Relaxed crystal structures

SiBCP (P3m1), relaxed in r2SCAN:
{"group": "P3m1", "cell": {"a": 3.133, "c": 5.289}, "sites": [["B", "1b", "1/3", "2/3", 0], ["C", "1b", "1/3", "2/3", 0.3205], ["Si", "1c", "2/3", "1/3", 0.4289], ["P", "1c", "2/3", "1/3", 0.8618]]}

BP (P42/mnm), relaxed in r2SCAN:
{"group": "P4_2/mnm", "cell": {"a": 5.551, "c": 3.197}, "sites": [["B", "4g", 0.3216, -0.3216, 0], ["P", "4f", 0.3193, 0.3193, 0]]}
